Relaxed structures: Fm-3m LaN(100) on F-43m InP(100)

5 cells of LaN(100) on 4 of InP(100), with [031] along [01-1]; the film is strained by −0.5% and −0.5% in the plane and +0.6% along its normal. The learned potential PET-MAD placed the film on the substrate, for up to three pairs of terminations. DFT then relaxed up to 6 Å on each side of the interface, with the rest of the substrate held and the rest of the film rigid, and the same atoms of each slab alone.

The interface (32 In, 45 La, 45 N and 32 P atoms), relaxed in r2SCAN+rVV10:
154
Lattice="0 8.3241 0 -8.3241 0 0 0 0 60.48" pbc="T T F"
P -4.158 2.026 7.015
P -8.32 6.188 7.015
In -5.768 2.087 8.838
In -2.56 2.091 8.848
In -1.606 6.25 8.838
In -6.722 6.253 8.848
P -6.248 0.008 10.249
P -2.081 0.005 10.246
P -6.243 4.167 10.246
P -2.086 4.17 10.249
In -0.003 0.025 11.744
In -0.002 4.137 11.74
In -4.165 4.187 11.744
In -4.164 8.3 11.74
P -4.162 2.081 13.209
P 0 2.081 13.209
P -4.162 6.243 13.209
P 0 6.243 13.209
In -6.243 2.081 14.68
In -2.081 2.081 14.68
In -6.243 6.243 14.68
In -2.081 6.243 14.68
P -6.243 0 16.152
P -2.081 0 16.152
P -6.243 4.162 16.152
P -2.081 4.162 16.152
In -4.162 0 17.623
In 0 0 17.623
In -4.162 4.162 17.623
In 0 4.162 17.623
P -4.162 2.081 19.095
P 0 2.081 19.095
P -4.162 6.243 19.095
P 0 6.243 19.095
In -6.243 2.081 20.566
In -2.081 2.081 20.566
In -6.243 6.243 20.566
In -2.081 6.243 20.566
P -6.243 0 22.038
P -2.081 0 22.038
P -6.243 4.162 22.038
P -2.081 4.162 22.038
In -4.162 0 23.509
In 0 0 23.509
In -4.162 4.162 23.509
In 0 4.162 23.509
P -4.162 2.081 24.981
P 0 2.081 24.981
P -4.162 6.243 24.981
P 0 6.243 24.981
In -2.095 6.169 26.426
In -6.24 6.263 26.445
In -6.238 2.112 26.481
In -2.086 2.113 26.476
P -2.154 8.288 27.806
P -6.3 0.026 27.955
P -6.28 4.199 27.961
P -2.208 4.157 28.048
In -0.129 7.686 29.223
In -4.198 7.913 29.337
In -0.071 4.642 29.384
In -4.302 4.93 29.439
P -7.68 2.594 30.944
P -2.712 0.925 31.003
La -5.323 1.773 32.479
La -2.011 3.554 32.471
La -6.912 5.18 32.512
La -3.639 6.707 32.526
La -0.28 8.299 32.578
N -2.916 0.898 32.709
N -7.915 2.6 32.661
N -4.506 4.242 32.68
N -1.291 5.891 32.77
N -6.24 7.572 32.754
N -0.362 0.127 35.098
La -2.829 0.937 35.148
N -5.347 1.79 35.093
La -7.836 2.6 35.119
N -2.001 3.428 35.09
La -4.504 4.245 35.147
N -6.985 5.082 35.054
N -3.679 6.775 35.132
La -1.167 5.908 35.178
La -6.125 7.599 35.17
La -0.342 0.098 37.818
N -2.839 0.93 37.818
La -5.336 1.762 37.818
N -7.833 2.595 37.818
La -2.006 3.427 37.818
N -4.504 4.26 37.818
La -7.001 5.092 37.818
N -1.174 5.925 37.818
La -3.671 6.757 37.818
N -6.169 7.589 37.818
N -0.342 0.098 40.478
La -2.839 0.93 40.478
N -5.336 1.762 40.478
La -7.833 2.595 40.478
N -2.006 3.427 40.478
La -4.504 4.26 40.478
N -7.001 5.092 40.478
La -1.174 5.925 40.478
N -3.671 6.757 40.478
La -6.169 7.589 40.478
La -0.342 0.098 43.138
N -2.839 0.93 43.138
La -5.336 1.762 43.138
N -7.833 2.595 43.138
La -2.006 3.427 43.138
N -4.504 4.26 43.138
La -7.001 5.092 43.138
N -1.174 5.925 43.138
La -3.671 6.757 43.138
N -6.169 7.589 43.138
N -0.342 0.098 45.798
La -2.839 0.93 45.798
N -5.336 1.762 45.798
La -7.833 2.595 45.798
N -2.006 3.427 45.798
La -4.504 4.26 45.798
N -7.001 5.092 45.798
La -1.174 5.925 45.798
N -3.671 6.757 45.798
La -6.169 7.589 45.798
La -0.342 0.098 48.457
N -2.839 0.93 48.457
La -5.336 1.762 48.457
N -7.833 2.595 48.457
La -2.006 3.427 48.457
N -4.504 4.26 48.457
La -7.001 5.092 48.457
N -1.174 5.925 48.457
La -3.671 6.757 48.457
N -6.169 7.589 48.457
N -0.341 0.1 51.139
La -2.837 0.928 51.057
N -5.336 1.765 51.139
La -7.832 2.593 51.057
N -2.006 3.43 51.139
La -4.502 4.258 51.057
N -7.001 5.095 51.139
La -1.173 5.923 51.057
N -3.671 6.76 51.139
La -6.167 7.587 51.057
N -2.833 0.923 53.497
N -7.828 2.588 53.497
N -4.498 4.253 53.497
N -1.168 5.918 53.497
N -6.163 7.582 53.497
La -0.34 0.096 53.593
La -5.335 1.761 53.593
La -2.005 3.426 53.593
La -6.999 5.09 53.593
La -3.67 6.755 53.593

The strained slab of Fm-3m LaN(100) alone (45 La and 45 N atoms), relaxed in r2SCAN+rVV10:
90
Lattice="0 8.3241 0 -8.3241 0 0 0 0 34.56" pbc="T T F"
La -0.448 0.116 6.694
La -5.443 1.781 6.694
La -2.113 3.446 6.694
La -7.108 5.111 6.694
La -3.778 6.776 6.694
N -2.939 0.946 6.853
N -7.934 2.611 6.853
N -4.604 4.275 6.853
N -1.274 5.94 6.853
N -6.269 7.605 6.853
N -0.447 0.116 9.161
N -5.441 1.781 9.161
N -2.112 3.446 9.161
N -7.106 5.111 9.161
N -3.776 6.776 9.161
La -2.944 0.948 9.26
La -7.939 2.613 9.26
La -4.609 4.277 9.26
La -1.28 5.942 9.26
La -6.274 7.607 9.26
La -0.447 0.115 11.957
N -2.944 0.948 11.957
La -5.441 1.78 11.957
N -7.938 2.613 11.957
La -2.111 3.445 11.957
N -4.609 4.278 11.957
La -7.106 5.11 11.957
N -1.279 5.942 11.957
La -3.776 6.775 11.957
N -6.274 7.607 11.957
N -0.447 0.115 14.617
La -2.944 0.948 14.617
N -5.441 1.78 14.617
La -7.938 2.613 14.617
N -2.111 3.445 14.617
La -4.609 4.278 14.617
N -7.106 5.11 14.617
La -1.279 5.942 14.617
N -3.776 6.775 14.617
La -6.274 7.607 14.617
La -0.447 0.115 17.277
N -2.944 0.948 17.277
La -5.441 1.78 17.277
N -7.938 2.613 17.277
La -2.111 3.445 17.277
N -4.609 4.278 17.277
La -7.106 5.11 17.277
N -1.279 5.942 17.277
La -3.776 6.775 17.277
N -6.274 7.607 17.277
N -0.447 0.115 19.937
La -2.944 0.948 19.937
N -5.441 1.78 19.937
La -7.938 2.613 19.937
N -2.111 3.445 19.937
La -4.609 4.278 19.937
N -7.106 5.11 19.937
La -1.279 5.942 19.937
N -3.776 6.775 19.937
La -6.274 7.607 19.937
La -0.447 0.115 22.596
N -2.944 0.948 22.596
La -5.441 1.78 22.596
N -7.938 2.613 22.596
La -2.111 3.445 22.596
N -4.609 4.278 22.596
La -7.106 5.11 22.596
N -1.279 5.942 22.596
La -3.776 6.775 22.596
N -6.274 7.607 22.596
La -2.942 0.946 25.196
La -7.937 2.611 25.196
La -4.607 4.276 25.196
La -1.278 5.94 25.196
La -6.272 7.605 25.196
N -0.446 0.118 25.278
N -5.441 1.783 25.278
N -2.111 3.448 25.278
N -7.106 5.113 25.278
N -3.776 6.778 25.278
N -2.938 0.941 27.636
N -7.933 2.606 27.636
N -4.603 4.271 27.636
N -1.273 5.935 27.636
N -6.268 7.6 27.636
La -0.445 0.114 27.732
La -5.44 1.779 27.732
La -2.11 3.443 27.732
La -7.104 5.108 27.732
La -3.775 6.773 27.732

The interface (32 In, 45 La, 45 N and 32 P atoms), relaxed in r2SCAN+rVV10:
154
Lattice="0 8.3241 0 -8.3241 0 0 0 0 60.48" pbc="T T F"
In -0.001 0.005 7.8
In -4.163 4.167 7.8
P -4.161 1.784 8.005
P 0.001 2.387 8.008
P -8.323 5.946 8.005
P -4.161 6.549 8.008
In -6.242 2.08 9.56
In -2.084 2.08 9.561
In -6.247 6.242 9.561
In -2.08 6.242 9.56
P -6.236 4.16 11.049
P -2.088 4.161 11.049
P -6.25 8.323 11.049
P -2.074 8.322 11.049
In -4.162 0 12.512
In 0 0 12.512
In -4.162 4.162 12.512
In 0 4.162 12.512
P -4.162 2.081 13.984
P 0 2.081 13.984
P -4.162 6.243 13.984
P 0 6.243 13.984
In -6.243 2.081 15.455
In -2.081 2.081 15.455
In -6.243 6.243 15.455
In -2.081 6.243 15.455
P -6.243 0 16.927
P -2.081 0 16.927
P -6.243 4.162 16.927
P -2.081 4.162 16.927
In -4.162 0 18.398
In 0 0 18.398
In -4.162 4.162 18.398
In 0 4.162 18.398
P -4.162 2.081 19.87
P 0 2.081 19.87
P -4.162 6.243 19.87
P 0 6.243 19.87
In -6.243 2.081 21.341
In -2.081 2.081 21.341
In -6.243 6.243 21.341
In -2.081 6.243 21.341
P -6.243 0 22.813
P -2.081 0 22.813
P -6.243 4.162 22.813
P -2.081 4.162 22.813
In -4.162 0 24.284
In 0 0 24.284
In -4.162 4.162 24.284
In 0 4.162 24.284
P -4.104 6.247 25.691
P -0.066 6.239 25.691
P -4.121 2.076 25.829
P -0.041 2.086 25.826
In -6.247 6.248 26.991
In -2.086 6.242 27.24
In -6.245 2.09 27.27
In -2.079 2.078 27.446
P -5.843 4.291 28.64
P -6.655 8.211 28.635
P -2.064 4.3 28.931
P -2.104 8.179 28.937
In -8.04 5.087 29.531
In -4.464 7.421 29.534
La -5.37 4.459 31.694
N -7.952 5.502 31.694
La -2.11 6.222 31.711
N -4.562 7.024 31.7
La -7.165 8.036 31.683
La -3.702 1.377 31.833
La -0.484 2.801 31.831
N -6.266 2.1 32.032
N -1.154 0.548 32.102
N -3.048 3.671 32.104
N -2.1 6.247 34.234
N -3.768 1.208 34.304
N -0.425 2.975 34.32
La -7.891 5.419 34.327
La -4.637 7.078 34.322
La -1.287 0.373 34.432
La -6.265 2.084 34.411
La -2.914 3.793 34.44
N -5.475 4.645 34.376
N -7.051 7.862 34.37
N -1.268 0.424 37.07
La -3.766 1.256 37.07
N -6.263 2.088 37.07
La -0.436 2.921 37.07
N -2.933 3.753 37.07
La -5.43 4.586 37.07
N -7.928 5.418 37.07
La -2.101 6.25 37.07
N -4.598 7.083 37.07
La -7.095 7.915 37.07
La -1.268 0.424 39.73
N -3.766 1.256 39.73
La -6.263 2.088 39.73
N -0.436 2.921 39.73
La -2.933 3.753 39.73
N -5.43 4.586 39.73
La -7.928 5.418 39.73
N -2.101 6.25 39.73
La -4.598 7.083 39.73
N -7.095 7.915 39.73
N -1.268 0.424 42.39
La -3.766 1.256 42.39
N -6.263 2.088 42.39
La -0.436 2.921 42.39
N -2.933 3.753 42.39
La -5.43 4.586 42.39
N -7.928 5.418 42.39
La -2.101 6.25 42.39
N -4.598 7.083 42.39
La -7.095 7.915 42.39
La -1.268 0.424 45.049
N -3.766 1.256 45.049
La -6.263 2.088 45.049
N -0.436 2.921 45.049
La -2.933 3.753 45.049
N -5.43 4.586 45.049
La -7.928 5.418 45.049
N -2.101 6.25 45.049
La -4.598 7.083 45.049
N -7.095 7.915 45.049
N -1.268 0.424 47.709
La -3.766 1.256 47.709
N -6.263 2.088 47.709
La -0.436 2.921 47.709
N -2.933 3.753 47.709
La -5.43 4.586 47.709
N -7.928 5.418 47.709
La -2.101 6.25 47.709
N -4.598 7.083 47.709
La -7.095 7.915 47.709
La -1.267 0.422 50.308
La -6.261 2.086 50.308
La -2.932 3.751 50.308
La -7.926 5.416 50.308
La -4.596 7.081 50.308
N -3.765 1.259 50.39
N -0.436 2.924 50.39
N -5.43 4.588 50.39
N -2.1 6.253 50.39
N -7.095 7.918 50.39
N -1.263 0.417 52.749
N -6.257 2.081 52.749
N -2.928 3.746 52.749
N -7.922 5.411 52.749
N -4.592 7.076 52.749
La -3.764 1.254 52.845
La -0.434 2.919 52.845
La -5.429 4.584 52.845
La -2.099 6.249 52.845
La -7.094 7.914 52.845
